Relaxed structures from a DFT study of an adlayer of CHC on Si-terminated Mo3Si(110)

They can include metastable forms and reference structures, such as a clean host or a free molecule. Learned potentials proposed many of the starting structures, and made any amorphous part.

A slab (C36H18Mo48Si24), relaxed in rev-vdW-DF2 with the first 32 atoms held:
126
Lattice="11.9807 0 0 -3.9936 11.2955 0 0 0 25" pbc="T T F"
Si 5.99 0 6
Si 9.984 1.412 6
Si 1.997 2.824 6
Si 5.99 4.236 6
Si -1.997 5.648 6
Si 1.997 7.06 6
Si 5.99 8.472 6
Si -1.997 9.884 6
Mo 0.499 0.706 6.865
Mo 3.494 0.706 6.865
Mo -0.499 3.53 6.865
Mo 8.486 3.53 6.865
Mo 4.493 6.354 6.865
Mo 7.488 6.354 6.865
Mo 0.499 9.178 6.865
Mo 3.494 9.178 6.865
Mo 7.987 0.706 7.729
Mo 5.99 2.118 7.729
Mo 3.994 3.53 7.729
Mo 1.997 4.942 7.729
Mo 0 6.354 7.729
Mo -1.997 7.766 7.729
Mo 7.987 9.178 7.729
Mo 5.99 10.589 7.729
Mo 1.498 2.118 8.594
Mo 10.483 2.118 8.594
Mo 6.489 4.942 8.594
Mo 9.485 4.942 8.594
Mo 2.496 7.766 8.594
Mo 5.491 7.766 8.594
Mo -1.498 10.589 8.594
Mo 1.498 10.589 8.594
Si 4.033 1.438 9.426
Si 7.935 2.768 9.385
Si 8.026 7.086 9.426
Si -0.052 8.415 9.385
Si 0.005 4.273 9.464
Si 3.958 5.621 9.455
Si 3.999 9.921 9.464
Si 7.952 11.269 9.455
Mo 6.515 0.745 10.436
Mo 9.415 0.697 10.378
Mo 5.466 3.501 10.386
Mo 2.483 3.57 10.42
Mo 1.429 6.344 10.379
Mo -1.472 6.393 10.436
Mo -2.521 9.149 10.385
Mo 6.477 9.217 10.421
Mo 2.027 0.689 11.001
Mo 9.922 3.499 11.006
Mo 7.998 4.893 11.01
Mo 6.021 6.336 11
Mo 1.935 9.147 11.006
Mo 0.011 10.54 11.011
Mo -0.002 2.107 11.104
Mo 3.992 7.755 11.105
Mo 4.375 1.973 12.243
Mo 3.442 5.141 12.233
Mo 8.368 7.621 12.243
Mo 7.436 10.789 12.232
Mo 7.644 2.333 12.271
Mo 0.242 4.758 12.29
Mo -0.343 7.981 12.271
Mo 4.236 10.406 12.29
C 3.717 0.211 12.841
C 1.006 1.176 12.809
C -0.971 3.239 12.753
C 7.71 5.859 12.841
C 4.999 6.821 12.808
C 3.022 8.888 12.754
Si 9.754 1.028 13.016
Si 5.711 4.051 12.97
Si 1.767 6.677 13.017
Si -2.276 9.699 12.968
Si 1.946 2.847 13.145
Si 5.939 8.494 13.143
C 7.486 4.563 13.317
C -0.501 10.211 13.317
Si 6.293 0.461 13.397
Si -1.695 6.108 13.396
C 9.993 2.757 13.536
C 2.005 8.405 13.537
C 1.057 0.075 13.638
C 5.05 5.721 13.64
C 4.697 2.76 14.164
H 8.004 4.241 14.221
C 2.875 5.506 14.217
C 8.691 8.409 14.164
H 0.016 9.888 14.222
C 6.87 11.154 14.216
C 7.524 1.95 14.303
C -0.463 7.598 14.303
C 0.119 4.688 14.353
C 4.114 10.337 14.354
H 9.664 3.225 14.468
H 1.677 8.873 14.469
H 1.222 0.162 14.72
H 5.213 5.81 14.721
C 5.498 0.014 15.027
C 1.995 2.553 14.988
C 9.491 5.662 15.027
C 5.988 8.2 14.985
C 4.922 3.227 15.289
C -3.065 8.875 15.289
C 10.628 0.136 15.403
C 2.639 5.784 15.404
C 7.709 1.931 15.524
C -0.279 7.579 15.524
C -0.017 4.518 15.565
C 3.977 10.167 15.566
C 1.989 2.045 16.098
C 8.888 5.475 16.069
C 5.983 7.694 16.096
C 0.901 11.122 16.069
H 5.077 3.633 16.269
H -2.91 9.281 16.268
H 10.374 0.355 16.419
H 2.384 6.003 16.42
H 7.775 1.839 16.589
H -0.133 4.366 16.618
H -0.213 7.487 16.589
H 3.861 10.014 16.618
H 8.367 5.305 16.988
H 0.38 10.953 16.989
H 1.991 1.668 17.1
H 5.986 7.32 17.099

A slab (Mo48Si24), relaxed in rev-vdW-DF2 with the first 32 atoms held:
72
Lattice="11.9807 0 0 -3.9936 11.2955 0 0 0 25" pbc="T T F"
Si 5.99 0 6
Si 9.984 1.412 6
Si 1.997 2.824 6
Si 5.99 4.236 6
Si -1.997 5.648 6
Si 1.997 7.06 6
Si 5.99 8.472 6
Si -1.997 9.884 6
Mo 0.499 0.706 6.865
Mo 3.494 0.706 6.865
Mo -0.499 3.53 6.865
Mo 8.486 3.53 6.865
Mo 4.493 6.354 6.865
Mo 7.488 6.354 6.865
Mo 0.499 9.178 6.865
Mo 3.494 9.178 6.865
Mo 7.987 0.706 7.729
Mo 5.99 2.118 7.729
Mo 3.994 3.53 7.729
Mo 1.997 4.942 7.729
Mo 0 6.354 7.729
Mo -1.997 7.766 7.729
Mo 7.987 9.178 7.729
Mo 5.99 10.589 7.729
Mo 1.498 2.118 8.594
Mo 10.483 2.118 8.594
Mo 6.489 4.942 8.594
Mo 9.485 4.942 8.594
Mo 2.496 7.766 8.594
Mo 5.491 7.766 8.594
Mo -1.498 10.589 8.594
Mo 1.498 10.589 8.594
Si 0.009 0.014 9.437
Si 3.984 1.399 9.437
Si 7.997 2.838 9.437
Si -0.01 4.222 9.438
Si 4.003 5.661 9.438
Si 7.978 7.046 9.438
Si 0.01 8.485 9.437
Si 3.984 9.87 9.437
Mo 9.425 0.621 10.317
Mo 6.55 0.791 10.317
Mo 5.431 3.445 10.317
Mo 2.556 3.615 10.317
Mo 1.438 6.269 10.317
Mo -1.437 6.439 10.317
Mo -2.556 9.093 10.317
Mo 6.55 9.263 10.317
Mo 1.997 0.706 11.162
Mo 0 2.118 11.163
Mo 9.984 3.53 11.162
Mo 7.987 4.942 11.162
Mo 5.99 6.354 11.162
Mo 3.993 7.766 11.163
Mo 1.997 9.178 11.162
Mo 0 10.59 11.162
Mo 4.447 2.053 12.105
Mo 7.534 2.183 12.104
Mo 0.453 4.877 12.105
Mo 3.54 5.007 12.105
Mo 8.441 7.701 12.104
Mo -0.454 7.83 12.105
Mo 4.447 10.525 12.105
Mo 7.534 10.654 12.104
Si 6.036 0.064 12.687
Si 9.939 1.348 12.688
Si 2.042 2.888 12.687
Si 5.945 4.172 12.687
Si -1.952 5.711 12.687
Si 1.951 6.996 12.687
Si 6.035 8.536 12.687
Si -2.042 9.819 12.687
